Relaxed structures from a DFT study of an adlayer of Cp on Ru(10-15)

They can include metastable forms and reference structures, such as a clean host or a free molecule. Learned potentials proposed many of the starting structures, and made any amorphous part.

A slab (C5H5Ru100), relaxed in rev-vdW-DF2 with the first 50 atoms held:
110
Lattice="14.2115 0 0 -6.4626 11.9131 0 0 0 25" pbc="T T F"
Ru 7.378 0.919 6
Ru 6.086 3.301 6
Ru 4.793 5.684 6
Ru 3.501 8.067 6
Ru 2.208 10.449 6
Ru 0.273 0.148 6.134
Ru -1.02 2.53 6.134
Ru -2.312 4.913 6.134
Ru -3.605 7.296 6.134
Ru -4.897 9.678 6.134
Ru 4.793 1.058 6.803
Ru 3.501 3.441 6.803
Ru 2.208 5.824 6.803
Ru 0.916 8.206 6.803
Ru -0.377 10.589 6.803
Ru 11.899 0.287 6.937
Ru 10.607 2.67 6.937
Ru 9.314 5.053 6.937
Ru 8.022 7.435 6.937
Ru 6.729 9.818 6.937
Ru 2.208 1.198 7.607
Ru 0.916 3.581 7.607
Ru -0.377 5.963 7.607
Ru -1.669 8.346 7.607
Ru -2.962 10.729 7.607
Ru 9.314 0.427 7.741
Ru 8.022 2.81 7.741
Ru 6.729 5.192 7.741
Ru 5.437 7.575 7.741
Ru 4.144 9.957 7.741
Ru -0.377 1.338 8.411
Ru -1.669 3.72 8.411
Ru -2.962 6.103 8.411
Ru -4.254 8.485 8.411
Ru -5.547 10.868 8.411
Ru 6.729 0.567 8.544
Ru 5.437 2.949 8.544
Ru 4.144 5.332 8.544
Ru 2.852 7.714 8.544
Ru 1.559 10.097 8.544
Ru 11.25 1.477 9.214
Ru 9.957 3.86 9.214
Ru 8.665 6.242 9.214
Ru 7.372 8.625 9.214
Ru 6.08 11.008 9.214
Ru 4.144 0.706 9.348
Ru 2.852 3.089 9.348
Ru 1.559 5.471 9.348
Ru 0.267 7.854 9.348
Ru -1.026 10.237 9.348
Ru 8.673 1.621 10.012
Ru 7.378 4.003 10.027
Ru 6.088 6.387 10.012
Ru 4.796 8.773 10.008
Ru 3.506 11.15 10.009
Ru 1.562 0.847 10.112
Ru 0.274 3.232 10.113
Ru -1.013 5.615 10.114
Ru -2.307 8.001 10.113
Ru -3.603 10.379 10.113
Ru 6.077 1.752 10.784
Ru 4.781 4.141 10.787
Ru 3.491 6.524 10.796
Ru 2.203 8.906 10.796
Ru 0.909 11.286 10.795
Ru 13.172 0.978 10.935
Ru 11.88 3.361 10.934
Ru 10.588 5.744 10.932
Ru 9.296 8.126 10.933
Ru 8.002 10.509 10.934
Ru 3.443 1.87 11.616
Ru 2.175 4.265 11.642
Ru -1.703 11.412 11.643
Ru 10.583 1.116 11.744
Ru 9.305 3.503 11.729
Ru 8.01 5.889 11.73
Ru 0.895 6.649 11.654
Ru 6.707 8.262 11.744
Ru -0.402 9.039 11.655
Ru 5.417 10.647 11.742
Ru 0.87 2.017 12.332
Ru -0.418 4.402 12.333
Ru -1.705 6.789 12.327
Ru -3.004 9.168 12.334
Ru -4.3 11.547 12.332
Ru 7.997 1.221 12.457
Ru 5.381 6.042 12.457
Ru 4.098 8.393 12.471
Ru 2.805 10.776 12.471
Ru 6.711 3.641 12.551
Ru 12.581 2.205 13.084
Ru 11.298 4.592 13.082
Ru 10.009 6.967 13.082
Ru 8.707 9.344 13.083
Ru 7.413 11.732 13.085
Ru 5.434 1.393 13.241
Ru 4.136 3.801 13.246
Ru 2.882 6.216 13.226
Ru 1.614 8.584 13.232
Ru 0.321 10.938 13.226
C 6.557 4.342 14.747
H 8.288 2.944 14.848
C 7.21 3.074 14.753
H 7.078 5.295 14.845
C 6.231 2.038 15.123
C 5.143 4.146 15.115
C 4.951 2.715 15.28
H 6.513 1.158 15.705
H 4.586 4.892 15.685
H 4.096 2.274 15.791

A slab (C5H5Ru100), relaxed in rev-vdW-DF2 with the first 50 atoms held:
110
Lattice="14.2115 0 0 -6.4626 11.9131 0 0 0 25" pbc="T T F"
Ru 7.378 0.919 6
Ru 6.086 3.301 6
Ru 4.793 5.684 6
Ru 3.501 8.067 6
Ru 2.208 10.449 6
Ru 0.273 0.148 6.134
Ru -1.02 2.53 6.134
Ru -2.312 4.913 6.134
Ru -3.605 7.296 6.134
Ru -4.897 9.678 6.134
Ru 4.793 1.058 6.803
Ru 3.501 3.441 6.803
Ru 2.208 5.824 6.803
Ru 0.916 8.206 6.803
Ru -0.377 10.589 6.803
Ru 11.899 0.287 6.937
Ru 10.607 2.67 6.937
Ru 9.314 5.053 6.937
Ru 8.022 7.435 6.937
Ru 6.729 9.818 6.937
Ru 2.208 1.198 7.607
Ru 0.916 3.581 7.607
Ru -0.377 5.963 7.607
Ru -1.669 8.346 7.607
Ru -2.962 10.729 7.607
Ru 9.314 0.427 7.741
Ru 8.022 2.81 7.741
Ru 6.729 5.192 7.741
Ru 5.437 7.575 7.741
Ru 4.144 9.957 7.741
Ru -0.377 1.338 8.411
Ru -1.669 3.72 8.411
Ru -2.962 6.103 8.411
Ru -4.254 8.485 8.411
Ru -5.547 10.868 8.411
Ru 6.729 0.567 8.544
Ru 5.437 2.949 8.544
Ru 4.144 5.332 8.544
Ru 2.852 7.714 8.544
Ru 1.559 10.097 8.544
Ru 11.25 1.477 9.214
Ru 9.957 3.86 9.214
Ru 8.665 6.242 9.214
Ru 7.372 8.625 9.214
Ru 6.08 11.008 9.214
Ru 4.144 0.706 9.348
Ru 2.852 3.089 9.348
Ru 1.559 5.471 9.348
Ru 0.267 7.854 9.348
Ru -1.026 10.237 9.348
Ru 8.67 1.623 10.015
Ru 7.381 4.005 10.014
Ru 6.089 6.388 10.012
Ru 4.796 8.769 10.014
Ru 3.502 11.149 10.014
Ru 1.568 0.854 10.123
Ru 0.269 3.228 10.114
Ru -1.014 5.613 10.121
Ru -2.309 8 10.113
Ru -3.6 10.379 10.113
Ru 6.08 1.756 10.798
Ru 4.785 4.14 10.797
Ru 3.493 6.521 10.797
Ru 2.201 8.907 10.798
Ru 0.906 11.287 10.799
Ru 10.583 5.741 10.934
Ru 9.291 8.125 10.935
Ru 8 10.508 10.932
Ru 13.164 0.983 10.961
Ru 11.879 3.351 10.96
Ru 3.476 1.883 11.645
Ru 0.887 6.654 11.645
Ru -1.693 11.414 11.65
Ru 10.583 1.113 11.709
Ru 9.284 3.502 11.729
Ru 2.177 4.266 11.656
Ru 7.997 5.882 11.746
Ru 6.707 8.261 11.744
Ru -0.404 9.037 11.65
Ru 5.412 10.636 11.728
Ru 0.911 2.011 12.323
Ru -0.405 4.439 12.321
Ru -1.714 6.778 12.328
Ru -3.006 9.165 12.331
Ru -4.301 11.551 12.328
Ru 7.962 1.24 12.476
Ru 6.673 3.621 12.474
Ru 5.384 6.006 12.473
Ru 4.086 8.389 12.474
Ru 2.793 10.766 12.475
Ru 11.272 4.641 13.091
Ru 10 6.967 13.079
Ru 8.707 9.352 13.079
Ru 7.452 11.681 13.099
Ru 5.48 1.435 13.236
Ru 12.598 2.209 13.245
Ru 4.188 3.814 13.235
Ru 2.895 6.194 13.234
Ru 1.607 8.575 13.235
Ru 0.317 10.964 13.238
H 10.455 0.78 14.776
C 11.351 1.38 14.921
C 12.689 0.87 15.08
C 11.389 2.805 15.102
H 10.509 3.45 15.192
H 6.485 11.722 15.228
C -0.657 1.997 15.311
C -1.455 3.18 15.332
H 0.414 1.95 15.497
H -1.093 4.184 15.539

A slab (C5H5Ru100), relaxed in rev-vdW-DF2 with the first 50 atoms held:
110
Lattice="14.2115 0 0 -6.4626 11.9131 0 0 0 25" pbc="T T F"
Ru 7.378 0.919 6
Ru 6.086 3.301 6
Ru 4.793 5.684 6
Ru 3.501 8.067 6
Ru 2.208 10.449 6
Ru 0.273 0.148 6.134
Ru -1.02 2.53 6.134
Ru -2.312 4.913 6.134
Ru -3.605 7.296 6.134
Ru -4.897 9.678 6.134
Ru 4.793 1.058 6.803
Ru 3.501 3.441 6.803
Ru 2.208 5.824 6.803
Ru 0.916 8.206 6.803
Ru -0.377 10.589 6.803
Ru 11.899 0.287 6.937
Ru 10.607 2.67 6.937
Ru 9.314 5.053 6.937
Ru 8.022 7.435 6.937
Ru 6.729 9.818 6.937
Ru 2.208 1.198 7.607
Ru 0.916 3.581 7.607
Ru -0.377 5.963 7.607
Ru -1.669 8.346 7.607
Ru -2.962 10.729 7.607
Ru 9.314 0.427 7.741
Ru 8.022 2.81 7.741
Ru 6.729 5.192 7.741
Ru 5.437 7.575 7.741
Ru 4.144 9.957 7.741
Ru -0.377 1.338 8.411
Ru -1.669 3.72 8.411
Ru -2.962 6.103 8.411
Ru -4.254 8.485 8.411
Ru -5.547 10.868 8.411
Ru 6.729 0.567 8.544
Ru 5.437 2.949 8.544
Ru 4.144 5.332 8.544
Ru 2.852 7.714 8.544
Ru 1.559 10.097 8.544
Ru 11.25 1.477 9.214
Ru 9.957 3.86 9.214
Ru 8.665 6.242 9.214
Ru 7.372 8.625 9.214
Ru 6.08 11.008 9.214
Ru 4.144 0.706 9.348
Ru 2.852 3.089 9.348
Ru 1.559 5.471 9.348
Ru 0.267 7.854 9.348
Ru -1.026 10.237 9.348
Ru 8.671 1.624 10.012
Ru 7.383 4.006 10.013
Ru 6.09 6.387 10.013
Ru 4.796 8.766 10.01
Ru 3.498 11.15 10.006
Ru 1.57 0.848 10.12
Ru 0.275 3.235 10.117
Ru -1.013 5.614 10.121
Ru -2.305 8 10.112
Ru -3.602 10.386 10.122
Ru 6.081 1.757 10.798
Ru 4.784 4.139 10.799
Ru 3.494 6.524 10.797
Ru 2.201 8.906 10.799
Ru 0.908 11.288 10.799
Ru 13.184 0.981 10.934
Ru 11.881 3.356 10.95
Ru 10.581 5.747 10.938
Ru 9.294 8.119 10.935
Ru 8 10.509 10.944
Ru 3.477 1.885 11.649
Ru 2.184 4.273 11.649
Ru 0.891 6.656 11.649
Ru -1.693 11.415 11.65
Ru 10.579 1.116 11.713
Ru 9.295 3.498 11.736
Ru 7.999 5.881 11.748
Ru 6.709 8.266 11.736
Ru -0.4 9.036 11.652
Ru 5.41 10.638 11.712
Ru 0.912 2.042 12.31
Ru -0.426 4.421 12.33
Ru -1.711 6.784 12.329
Ru -3.004 9.168 12.328
Ru -4.294 11.537 12.334
Ru 7.969 1.241 12.473
Ru 6.675 3.623 12.473
Ru 5.383 6.006 12.473
Ru 4.092 8.39 12.472
Ru 2.796 10.77 12.474
Ru 12.607 2.207 13.149
Ru 11.285 4.612 13.086
Ru 10.004 6.973 13.09
Ru 8.722 9.325 13.086
Ru 7.419 11.765 13.14
Ru 5.481 1.433 13.235
Ru 4.192 3.815 13.237
Ru 2.899 6.196 13.235
Ru 1.612 8.58 13.237
Ru 0.316 10.967 13.238
H 10.948 0.152 15.034
C 11.951 0.574 15.079
C 0.048 0.745 15.187
C -0.534 2.095 15.194
C 6.707 11.715 15.181
C 12.247 1.964 15.263
H 1.065 0.537 15.517
H 0.027 2.99 15.457
H 6.738 10.676 15.508
H 11.533 2.718 15.596

A slab (C5H5Ru100), relaxed in rev-vdW-DF2 with the first 50 atoms held:
110
Lattice="14.2115 0 0 -6.4626 11.9131 0 0 0 25" pbc="T T F"
Ru 7.378 0.919 6
Ru 6.086 3.301 6
Ru 4.793 5.684 6
Ru 3.501 8.067 6
Ru 2.208 10.449 6
Ru 0.273 0.148 6.134
Ru -1.02 2.53 6.134
Ru -2.312 4.913 6.134
Ru -3.605 7.296 6.134
Ru -4.897 9.678 6.134
Ru 4.793 1.058 6.803
Ru 3.501 3.441 6.803
Ru 2.208 5.824 6.803
Ru 0.916 8.206 6.803
Ru -0.377 10.589 6.803
Ru 11.899 0.287 6.937
Ru 10.607 2.67 6.937
Ru 9.314 5.053 6.937
Ru 8.022 7.435 6.937
Ru 6.729 9.818 6.937
Ru 2.208 1.198 7.607
Ru 0.916 3.581 7.607
Ru -0.377 5.963 7.607
Ru -1.669 8.346 7.607
Ru -2.962 10.729 7.607
Ru 9.314 0.427 7.741
Ru 8.022 2.81 7.741
Ru 6.729 5.192 7.741
Ru 5.437 7.575 7.741
Ru 4.144 9.957 7.741
Ru -0.377 1.338 8.411
Ru -1.669 3.72 8.411
Ru -2.962 6.103 8.411
Ru -4.254 8.485 8.411
Ru -5.547 10.868 8.411
Ru 6.729 0.567 8.544
Ru 5.437 2.949 8.544
Ru 4.144 5.332 8.544
Ru 2.852 7.714 8.544
Ru 1.559 10.097 8.544
Ru 11.25 1.477 9.214
Ru 9.957 3.86 9.214
Ru 8.665 6.242 9.214
Ru 7.372 8.625 9.214
Ru 6.08 11.008 9.214
Ru 4.144 0.706 9.348
Ru 2.852 3.089 9.348
Ru 1.559 5.471 9.348
Ru 0.267 7.854 9.348
Ru -1.026 10.237 9.348
Ru 8.675 1.622 10.013
Ru 7.381 4 10.009
Ru 6.083 6.385 10.006
Ru 4.794 8.772 10.013
Ru 3.505 11.154 10.013
Ru 1.571 0.85 10.12
Ru 0.28 3.235 10.112
Ru -1.017 5.62 10.122
Ru -2.308 7.996 10.12
Ru -3.603 10.383 10.117
Ru 6.079 1.759 10.797
Ru 4.786 4.141 10.799
Ru 3.493 6.522 10.799
Ru 2.203 8.905 10.798
Ru 0.906 11.287 10.799
Ru 13.167 0.981 10.938
Ru 11.879 3.353 10.935
Ru 10.585 5.743 10.944
Ru 9.307 8.128 10.932
Ru 8.004 10.503 10.951
Ru 3.476 1.891 11.649
Ru -0.401 9.033 11.649
Ru -1.694 11.421 11.649
Ru 10.584 1.116 11.748
Ru 9.294 3.501 11.736
Ru 2.185 4.271 11.652
Ru 7.994 5.872 11.712
Ru 0.891 6.65 11.65
Ru 6.702 8.263 11.715
Ru 5.417 10.647 11.737
Ru 0.873 2.019 12.329
Ru -0.419 4.403 12.328
Ru -1.709 6.772 12.335
Ru -2.967 9.191 12.311
Ru -4.301 11.574 12.329
Ru 7.967 1.24 12.473
Ru 6.677 3.625 12.472
Ru 5.381 6.005 12.474
Ru 4.091 8.389 12.473
Ru 2.798 10.771 12.473
Ru 12.589 2.209 13.089
Ru 11.307 4.559 13.086
Ru 9.997 7.002 13.135
Ru 7.41 11.76 13.086
Ru 5.484 1.431 13.235
Ru 4.196 3.814 13.237
Ru 2.901 6.202 13.238
Ru 1.604 8.581 13.235
Ru 8.727 9.356 13.151
Ru 0.315 10.963 13.237
H 7.008 7.47 15.033
C 8.033 7.836 15.068
C 9.208 6.99 15.153
C -3.86 7.868 15.183
C -4.367 9.248 15.192
C 8.411 9.201 15.279
H -3.754 10.115 15.434
H 9.175 5.948 15.475
H -2.862 7.604 15.532
H 7.749 9.997 15.618

A slab (C5H5Ru100), relaxed in rev-vdW-DF2 with the first 50 atoms held:
110
Lattice="14.2115 0 0 -6.4626 11.9131 0 0 0 25" pbc="T T F"
Ru 7.378 0.919 6
Ru 6.086 3.301 6
Ru 4.793 5.684 6
Ru 3.501 8.067 6
Ru 2.208 10.449 6
Ru 0.273 0.148 6.134
Ru -1.02 2.53 6.134
Ru -2.312 4.913 6.134
Ru -3.605 7.296 6.134
Ru -4.897 9.678 6.134
Ru 4.793 1.058 6.803
Ru 3.501 3.441 6.803
Ru 2.208 5.824 6.803
Ru 0.916 8.206 6.803
Ru -0.377 10.589 6.803
Ru 11.899 0.287 6.937
Ru 10.607 2.67 6.937
Ru 9.314 5.053 6.937
Ru 8.022 7.435 6.937
Ru 6.729 9.818 6.937
Ru 2.208 1.198 7.607
Ru 0.916 3.581 7.607
Ru -0.377 5.963 7.607
Ru -1.669 8.346 7.607
Ru -2.962 10.729 7.607
Ru 9.314 0.427 7.741
Ru 8.022 2.81 7.741
Ru 6.729 5.192 7.741
Ru 5.437 7.575 7.741
Ru 4.144 9.957 7.741
Ru -0.377 1.338 8.411
Ru -1.669 3.72 8.411
Ru -2.962 6.103 8.411
Ru -4.254 8.485 8.411
Ru -5.547 10.868 8.411
Ru 6.729 0.567 8.544
Ru 5.437 2.949 8.544
Ru 4.144 5.332 8.544
Ru 2.852 7.714 8.544
Ru 1.559 10.097 8.544
Ru 11.25 1.477 9.214
Ru 9.957 3.86 9.214
Ru 8.665 6.242 9.214
Ru 7.372 8.625 9.214
Ru 6.08 11.008 9.214
Ru 4.144 0.706 9.348
Ru 2.852 3.089 9.348
Ru 1.559 5.471 9.348
Ru 0.267 7.854 9.348
Ru -1.026 10.237 9.348
Ru 8.671 1.624 10.011
Ru 7.382 4.006 10.013
Ru 6.09 6.387 10.013
Ru 4.796 8.766 10.011
Ru 3.498 11.15 10.006
Ru 1.57 0.847 10.119
Ru 0.275 3.235 10.117
Ru -1.013 5.613 10.121
Ru -2.305 8 10.113
Ru -3.601 10.385 10.122
Ru 6.081 1.757 10.798
Ru 4.784 4.139 10.799
Ru 3.494 6.525 10.798
Ru 2.201 8.905 10.799
Ru 0.909 11.288 10.799
Ru 13.182 0.983 10.935
Ru 11.879 3.357 10.948
Ru 10.581 5.747 10.937
Ru 9.294 8.119 10.936
Ru 8 10.511 10.946
Ru 3.478 1.885 11.649
Ru 2.184 4.273 11.649
Ru -1.692 11.415 11.649
Ru 10.577 1.117 11.712
Ru 9.295 3.498 11.737
Ru 7.999 5.881 11.748
Ru 0.891 6.655 11.65
Ru 6.708 8.266 11.736
Ru -0.399 9.036 11.652
Ru 5.411 10.639 11.712
Ru 0.913 2.041 12.31
Ru -0.428 4.415 12.332
Ru -1.71 6.783 12.329
Ru -3.004 9.168 12.329
Ru -4.291 11.536 12.333
Ru 7.969 1.241 12.473
Ru 6.675 3.623 12.473
Ru 5.383 6.006 12.473
Ru 4.091 8.39 12.473
Ru 2.796 10.77 12.474
Ru 12.612 2.201 13.146
Ru 11.283 4.612 13.086
Ru 10.006 6.971 13.09
Ru 8.724 9.326 13.086
Ru 7.427 11.758 13.145
Ru 5.482 1.433 13.234
Ru 4.193 3.815 13.237
Ru 2.899 6.196 13.235
Ru 1.612 8.58 13.237
Ru 0.316 10.967 13.238
H 4.601 11.824 15.043
C 12.03 0.41 15.092
C 0.103 0.758 15.191
C 12.219 1.827 15.236
C -0.573 2.065 15.192
C 6.834 11.652 15.22
H 1.14 0.625 15.494
H -0.08 2.992 15.479
H 6.949 10.618 15.547
H 11.446 2.521 15.566

A slab (C10H10Ru100), relaxed in rev-vdW-DF2 with the first 50 atoms held:
120
Lattice="14.2115 0 0 -6.4626 11.9131 0 0 0 25" pbc="T T F"
Ru 7.378 0.919 6
Ru 6.086 3.301 6
Ru 4.793 5.684 6
Ru 3.501 8.067 6
Ru 2.208 10.449 6
Ru 0.273 0.148 6.134
Ru -1.02 2.53 6.134
Ru -2.312 4.913 6.134
Ru -3.605 7.296 6.134
Ru -4.897 9.678 6.134
Ru 4.793 1.058 6.803
Ru 3.501 3.441 6.803
Ru 2.208 5.824 6.803
Ru 0.916 8.206 6.803
Ru -0.377 10.589 6.803
Ru 11.899 0.287 6.937
Ru 10.607 2.67 6.937
Ru 9.314 5.053 6.937
Ru 8.022 7.435 6.937
Ru 6.729 9.818 6.937
Ru 2.208 1.198 7.607
Ru 0.916 3.581 7.607
Ru -0.377 5.963 7.607
Ru -1.669 8.346 7.607
Ru -2.962 10.729 7.607
Ru 9.314 0.427 7.741
Ru 8.022 2.81 7.741
Ru 6.729 5.192 7.741
Ru 5.437 7.575 7.741
Ru 4.144 9.957 7.741
Ru -0.377 1.338 8.411
Ru -1.669 3.72 8.411
Ru -2.962 6.103 8.411
Ru -4.254 8.485 8.411
Ru -5.547 10.868 8.411
Ru 6.729 0.567 8.544
Ru 5.437 2.949 8.544
Ru 4.144 5.332 8.544
Ru 2.852 7.714 8.544
Ru 1.559 10.097 8.544
Ru 11.25 1.477 9.214
Ru 9.957 3.86 9.214
Ru 8.665 6.242 9.214
Ru 7.372 8.625 9.214
Ru 6.08 11.008 9.214
Ru 4.144 0.706 9.348
Ru 2.852 3.089 9.348
Ru 1.559 5.471 9.348
Ru 0.267 7.854 9.348
Ru -1.026 10.237 9.348
Ru 8.668 1.62 10.004
Ru 7.377 4.005 10.007
Ru 6.088 6.39 10.014
Ru 4.798 8.768 10.014
Ru 3.5 11.15 10.007
Ru 1.573 0.848 10.115
Ru 0.275 3.238 10.132
Ru -1.012 5.61 10.133
Ru -2.307 8.001 10.114
Ru -3.596 10.383 10.128
Ru 6.083 1.76 10.796
Ru 4.787 4.14 10.798
Ru 3.499 6.525 10.796
Ru 2.202 8.905 10.797
Ru 0.913 11.29 10.797
Ru 13.183 0.983 10.93
Ru 10.598 5.75 10.929
Ru 11.878 3.359 10.951
Ru 9.299 8.119 10.957
Ru 8 10.516 10.956
Ru 3.481 1.888 11.649
Ru 2.183 4.27 11.649
Ru 0.89 6.651 11.649
Ru -0.397 9.039 11.648
Ru -1.687 11.42 11.643
Ru 10.57 1.12 11.709
Ru 9.286 3.486 11.71
Ru 7.994 5.88 11.721
Ru 6.71 8.266 11.731
Ru 5.409 10.643 11.721
Ru 0.914 2.035 12.311
Ru -0.42 4.399 12.342
Ru -1.674 6.809 12.311
Ru -3.001 9.196 12.327
Ru -4.268 11.535 12.327
Ru 7.97 1.242 12.471
Ru 6.672 3.62 12.475
Ru 5.382 6.005 12.474
Ru 4.09 8.387 12.474
Ru 2.794 10.768 12.475
Ru 12.604 2.146 13.128
Ru 11.256 4.631 13.128
Ru 8.725 9.36 13.088
Ru 5.486 1.433 13.235
Ru 4.193 3.82 13.237
Ru 2.896 6.195 13.234
Ru 10.017 6.975 13.155
Ru 1.611 8.58 13.237
Ru 0.315 10.965 13.236
Ru 7.43 11.739 13.156
H 8.162 5.436 15.006
C 9.222 5.685 15.023
H 5.11 11.031 14.993
C 5.9 11.779 15.016
C 12.126 1.307 15.078
C 10.295 4.696 15.081
C 0.21 0.862 15.204
C -0.791 1.939 15.18
C -2.676 5.429 15.178
C -3.024 6.858 15.199
C 9.762 6.982 15.299
C 7.279 11.516 15.297
H 1.265 1.018 15.422
H 11.169 1.728 15.386
H 10.12 3.665 15.389
H -2.312 7.654 15.412
H -0.587 2.929 15.587
H -1.735 5.055 15.582
H 9.207 7.855 15.644
H 7.701 10.572 15.642

A slab (C10H10Ru100), relaxed in rev-vdW-DF2 with the first 50 atoms held:
120
Lattice="14.2115 0 0 -6.4626 11.9131 0 0 0 25" pbc="T T F"
Ru 7.378 0.919 6
Ru 6.086 3.301 6
Ru 4.793 5.684 6
Ru 3.501 8.067 6
Ru 2.208 10.449 6
Ru 0.273 0.148 6.134
Ru -1.02 2.53 6.134
Ru -2.312 4.913 6.134
Ru -3.605 7.296 6.134
Ru -4.897 9.678 6.134
Ru 4.793 1.058 6.803
Ru 3.501 3.441 6.803
Ru 2.208 5.824 6.803
Ru 0.916 8.206 6.803
Ru -0.377 10.589 6.803
Ru 11.899 0.287 6.937
Ru 10.607 2.67 6.937
Ru 9.314 5.053 6.937
Ru 8.022 7.435 6.937
Ru 6.729 9.818 6.937
Ru 2.208 1.198 7.607
Ru 0.916 3.581 7.607
Ru -0.377 5.963 7.607
Ru -1.669 8.346 7.607
Ru -2.962 10.729 7.607
Ru 9.314 0.427 7.741
Ru 8.022 2.81 7.741
Ru 6.729 5.192 7.741
Ru 5.437 7.575 7.741
Ru 4.144 9.957 7.741
Ru -0.377 1.338 8.411
Ru -1.669 3.72 8.411
Ru -2.962 6.103 8.411
Ru -4.254 8.485 8.411
Ru -5.547 10.868 8.411
Ru 6.729 0.567 8.544
Ru 5.437 2.949 8.544
Ru 4.144 5.332 8.544
Ru 2.852 7.714 8.544
Ru 1.559 10.097 8.544
Ru 11.25 1.477 9.214
Ru 9.957 3.86 9.214
Ru 8.665 6.242 9.214
Ru 7.372 8.625 9.214
Ru 6.08 11.008 9.214
Ru 4.144 0.706 9.348
Ru 2.852 3.089 9.348
Ru 1.559 5.471 9.348
Ru 0.267 7.854 9.348
Ru -1.026 10.237 9.348
Ru 8.671 1.617 10.002
Ru 7.377 4.005 10.01
Ru 6.086 6.387 10.028
Ru 4.797 8.77 10.014
Ru 3.504 11.153 10.01
Ru 1.568 0.851 10.12
Ru 0.271 3.225 10.117
Ru -1.019 5.615 10.12
Ru -2.303 7.994 10.124
Ru -3.596 10.385 10.112
Ru 6.082 1.756 10.794
Ru 4.789 4.136 10.784
Ru 3.488 6.524 10.784
Ru 2.201 8.91 10.793
Ru 0.912 11.29 10.796
Ru 13.172 0.987 10.949
Ru 11.89 3.371 10.931
Ru 10.585 5.742 10.942
Ru 9.291 8.131 10.932
Ru 8.005 10.503 10.935
Ru 3.474 1.88 11.639
Ru 2.158 4.251 11.61
Ru 0.884 6.649 11.639
Ru 10.581 1.113 11.716
Ru 9.279 3.5 11.714
Ru 8.015 5.884 11.723
Ru 6.716 8.27 11.736
Ru -0.398 9.032 11.653
Ru 5.415 10.645 11.739
Ru -1.69 11.422 11.656
Ru 0.892 2.001 12.331
Ru -0.382 4.417 12.315
Ru -1.721 6.791 12.338
Ru -2.997 9.17 12.325
Ru -4.298 11.548 12.333
Ru 7.973 1.244 12.473
Ru 6.707 3.602 12.457
Ru 4.086 8.424 12.459
Ru 2.805 10.775 12.472
Ru 5.416 6.026 12.552
Ru 11.314 4.561 13.135
Ru 9.989 7 13.085
Ru 8.72 9.347 13.088
Ru 7.431 11.706 13.084
Ru 5.493 1.411 13.226
Ru 12.594 2.208 13.153
Ru 4.15 3.774 13.246
Ru 2.838 6.176 13.244
Ru 1.59 8.597 13.224
Ru 0.326 10.965 13.233
C 5.923 5.506 14.746
H 7.006 5.422 14.838
C 5.219 6.746 14.752
H 5.7 7.721 14.845
H 10.113 1.753 15.026
C 10.97 2.424 15.063
C 10.881 3.872 15.143
C 4.986 4.429 15.115
C 3.816 6.493 15.124
C -1.083 3.204 15.19
C -1.978 4.371 15.179
C 12.324 2.017 15.285
C 3.684 5.053 15.283
H -0.021 3.258 15.423
H 9.985 4.399 15.475
H -1.67 5.354 15.534
H 12.647 1.032 15.62
H 5.308 3.555 15.685
H 3.235 7.213 15.706
H 2.852 4.579 15.804
